Relaxed structures from a DFT study of the ligand transfer F* + GeCl4 → Cl* + GeFCl3, which hands Cl to a top In atom (originally bonded to 6 F) on InF3(01-12)

They can include metastable forms and reference structures, such as a clean host or a free molecule. Learned potentials proposed many of the starting structures, and made any amorphous part.

A slab (Cl4F72GeIn24), relaxed in r2SCAN+rVV10 with the first 24 atoms held:
101
Lattice="11.4597 0 0 5.7299 10.2496 0 0 0 27.5" pbc="T T F"
F 4.925 1.24 6.003
F 10.655 1.24 6.003
F 7.801 6.435 6
F 13.531 6.436 6
F 10.554 8.828 6.565
F 16.284 8.828 6.565
F 7.689 9.105 6.56
F 13.419 9.105 6.56
F 5.389 3.709 6.727
F 11.118 3.709 6.727
F 2.524 3.971 6.723
F 8.254 3.971 6.723
In 0.406 0.037 7.272
In 6.136 0.037 7.272
F 1.966 1.437 7.312
F 7.696 1.437 7.312
In 3.796 2.465 7.317
In 9.526 2.465 7.317
In 6.662 5.218 7.319
In 12.392 5.218 7.319
F 4.825 6.239 7.313
F 10.555 6.239 7.314
In 9 7.645 7.278
In 14.73 7.645 7.277
F 4.725 0.99 8.477
F 10.464 0.991 8.484
F 7.558 6.724 8.462
F 13.279 6.723 8.459
F 9.607 8.396 9.125
F 15.355 8.35 9.14
F 6.775 9.545 9.111
F 12.493 9.582 9.127
F 9.454 3.342 9.195
F 3.734 3.351 9.195
F 6.59 4.344 9.207
F 12.356 4.302 9.184
F 2.991 0.9 10.544
F 11.574 6.778 10.514
F 8.743 0.876 10.627
F 14.533 5.927 10.611
F 8.757 5.953 10.647
F 5.861 6.808 10.601
F 5.955 1.774 10.679
F 11.676 1.771 10.709
In 6.933 0.003 11.101
In 4.092 2.565 11.102
In 9.82 2.581 11.112
In 6.921 5.11 11.134
In 12.684 5.117 11.083
In 9.8 7.672 11.075
In 15.514 7.672 11.132
In 6.943 10.242 11.061
F 13.651 8.487 11.521
F 8.027 3.443 11.64
F 5.089 4.287 11.646
F 10.826 4.328 11.568
F 8.017 8.569 11.643
F 10.847 9.387 11.587
F 16.604 9.384 11.562
F 2.316 3.453 11.672
F 1.469 0.723 13.003
F 4.289 1.78 13.036
F 13.021 5.869 12.995
F 4.34 6.929 13.049
F 10.157 6.968 12.997
F 7.082 0.658 13.075
F 9.914 1.939 13.103
F 7.242 5.821 13.056
F 12.045 3.431 13.726
F 6.443 3.4 13.822
F 14.953 9.301 13.771
F 9.259 9.298 14.308
F 6.177 8.737 14.597
F 3.461 3.971 14.726
In 13.075 4.882 14.83
F 12.078 8.609 14.752
In 1.818 0.024 14.891
In 4.903 2.476 14.897
In 13.46 10.19 14.909
In 10.535 2.671 14.955
In 7.184 5.006 14.983
In 10.253 7.604 14.953
In 15.796 7.778 14.972
F 9.1 4.18 15.055
F 11.352 5.927 15.309
F 8.312 6.808 15.278
F 5.523 6.146 15.392
F 14.213 6.47 15.508
F 11.63 1.025 15.594
F 3.188 1.441 15.592
F 8.891 1.538 15.602
F 6.057 0.926 15.657
F 11.975 3.639 16.198
F 6.013 3.684 16.23
F 14.582 9.004 16.228
F 7.87 9.319 16.804
Cl 10.12 7.887 17.447
Cl 5.539 8.075 17.7
Cl 7.739 5.664 17.877
Ge 7.733 7.851 17.89
Cl 8.02 8.562 19.862

A slab (Cl4F72GeIn24), relaxed in r2SCAN+rVV10 with the first 24 atoms held:
101
Lattice="11.4597 0 0 5.7299 10.2496 0 0 0 27.5" pbc="T T F"
F 4.925 1.24 6.003
F 10.655 1.24 6.003
F 7.801 6.435 6
F 13.531 6.436 6
F 10.554 8.828 6.565
F 16.284 8.828 6.565
F 7.689 9.105 6.56
F 13.419 9.105 6.56
F 5.389 3.709 6.727
F 11.118 3.709 6.727
F 2.524 3.971 6.723
F 8.254 3.971 6.723
In 0.406 0.037 7.272
In 6.136 0.037 7.272
F 1.966 1.437 7.312
F 7.696 1.437 7.312
In 3.796 2.465 7.317
In 9.526 2.465 7.317
In 6.662 5.218 7.319
In 12.392 5.218 7.319
F 4.825 6.239 7.313
F 10.555 6.239 7.314
In 9 7.645 7.278
In 14.73 7.645 7.277
F 4.727 0.99 8.481
F 10.463 0.999 8.485
F 7.557 6.72 8.463
F 13.289 6.719 8.463
F 9.629 8.37 9.126
F 15.356 8.372 9.126
F 6.768 9.584 9.124
F 12.496 9.575 9.121
F 3.712 3.322 9.208
F 9.44 3.336 9.199
F 6.618 4.305 9.187
F 12.348 4.309 9.19
F 5.833 6.763 10.519
F 11.568 6.763 10.522
F 3.008 0.865 10.632
F 8.73 0.868 10.609
F 8.784 5.906 10.619
F 14.51 5.908 10.624
F 5.946 1.757 10.719
F 11.678 1.755 10.73
In 4.085 2.563 11.126
In 9.811 2.563 11.106
In 6.935 5.107 11.097
In 12.664 5.105 11.106
In 9.787 7.646 11.089
In 15.515 7.648 11.09
In 6.937 10.228 11.105
In 12.663 10.23 11.096
F 7.924 8.449 11.482
F 13.655 8.459 11.491
F 5.085 4.31 11.573
F 10.812 4.306 11.572
F 10.866 9.343 11.586
F 16.594 9.344 11.581
F 2.305 3.451 11.689
F 8.035 3.453 11.684
F 7.254 5.918 13.005
F 12.985 5.912 13.017
F 4.424 6.881 13.004
F 10.167 6.876 12.998
F 1.381 0.604 13.088
F 7.112 0.627 13.072
F 4.254 1.843 13.09
F 9.957 1.838 13.068
F 6.295 3.51 13.736
F 12.026 3.508 13.726
F 9.135 9.206 13.728
F 14.886 9.219 13.728
F 3.322 3.985 14.824
In 4.87 2.582 14.943
In 10.587 2.577 14.907
F 9.054 3.996 14.872
In 7.211 5.004 14.871
In 12.939 4.988 14.881
In 4.338 7.737 14.894
In 10.086 7.742 14.883
F 6.181 8.744 14.943
F 11.921 8.764 14.904
In 13.47 10.178 14.923
In 7.73 10.155 14.951
F 5.593 6.213 15.482
F 11.343 6.226 15.486
F 8.473 6.519 15.47
F 14.208 6.492 15.503
F 6.18 1.108 15.621
F 11.872 1.092 15.58
F 3.314 1.376 15.636
F 9.031 1.402 15.639
F 6.124 3.769 16.203
F 11.812 3.755 16.198
F 8.976 8.967 16.208
F 14.674 8.973 16.205
Cl 3.511 3.448 18.015
Cl 1.563 0.571 18.364
Cl 5.028 0.392 18.565
Ge 3.327 1.565 18.985
Cl 3.197 1.908 21.067

A slab (Cl4F72GeIn24), relaxed in r2SCAN+rVV10 with the first 24 atoms held:
101
Lattice="11.4597 0 0 5.7299 10.2496 0 0 0 27.5" pbc="T T F"
F 4.925 1.24 6.003
F 10.655 1.24 6.003
F 7.801 6.435 6
F 13.531 6.436 6
F 10.554 8.828 6.565
F 16.284 8.828 6.565
F 7.689 9.105 6.56
F 13.419 9.105 6.56
F 5.389 3.709 6.727
F 11.118 3.709 6.727
F 2.524 3.971 6.723
F 8.254 3.971 6.723
In 0.406 0.037 7.272
In 6.136 0.037 7.272
F 1.966 1.437 7.312
F 7.696 1.437 7.312
In 3.796 2.465 7.317
In 9.526 2.465 7.317
In 6.662 5.218 7.319
In 12.392 5.218 7.319
F 4.825 6.239 7.313
F 10.555 6.239 7.314
In 9 7.645 7.278
In 14.73 7.645 7.277
F 4.727 0.992 8.482
F 10.461 0.997 8.484
F 7.559 6.72 8.464
F 13.291 6.717 8.463
F 9.635 8.375 9.12
F 15.355 8.37 9.128
F 6.767 9.591 9.127
F 12.494 9.578 9.124
F 3.713 3.327 9.206
F 9.44 3.331 9.202
F 6.614 4.305 9.187
F 12.351 4.303 9.188
F 5.828 6.752 10.517
F 11.568 6.756 10.509
F 3.01 0.859 10.632
F 8.734 0.859 10.62
F 8.784 5.898 10.615
F 14.513 5.903 10.623
F 11.678 1.749 10.735
F 5.947 1.75 10.718
In 4.086 2.559 11.117
In 9.813 2.557 11.109
In 6.935 5.102 11.099
In 12.665 5.101 11.102
In 9.788 7.641 11.076
In 15.515 7.644 11.091
In 6.94 10.223 11.114
In 12.663 10.225 11.103
F 7.919 8.435 11.457
F 13.654 8.452 11.494
F 5.09 4.297 11.588
F 10.816 4.299 11.572
F 10.867 9.333 11.593
F 16.596 9.339 11.584
F 2.308 3.447 11.688
F 8.034 3.445 11.679
F 7.248 5.899 13.011
F 12.994 5.9 13.013
F 4.428 6.879 13.005
F 10.182 6.852 12.974
F 1.383 0.605 13.097
F 7.108 0.631 13.079
F 4.253 1.832 13.079
F 9.953 1.851 13.078
F 6.321 3.487 13.749
F 12.031 3.501 13.732
F 9.09 9.164 13.712
F 14.891 9.225 13.726
In 10.107 7.724 14.849
In 4.876 2.557 14.928
In 10.589 2.581 14.92
F 3.337 3.981 14.886
F 9.051 4.004 14.918
In 7.202 5.002 14.888
In 12.953 4.982 14.88
In 4.344 7.742 14.891
F 6.189 8.743 14.918
F 11.94 8.747 14.851
In 13.473 10.174 14.927
In 7.731 10.154 14.965
F 8.459 6.545 15.443
F 5.599 6.223 15.495
F 11.347 6.209 15.475
F 14.205 6.508 15.48
F 6.17 1.082 15.643
F 11.873 1.097 15.6
F 3.293 1.399 15.63
F 9.027 1.405 15.64
F 6.08 3.763 16.209
F 11.82 3.76 16.202
F 9.086 9.003 16.175
F 14.686 8.979 16.205
Cl 7.012 9.8 18.113
Cl 4.671 0.31 18.565
Cl 9.384 7.223 18.619
Ge 8.841 9.223 19.057
Cl 8.484 9.345 21.142
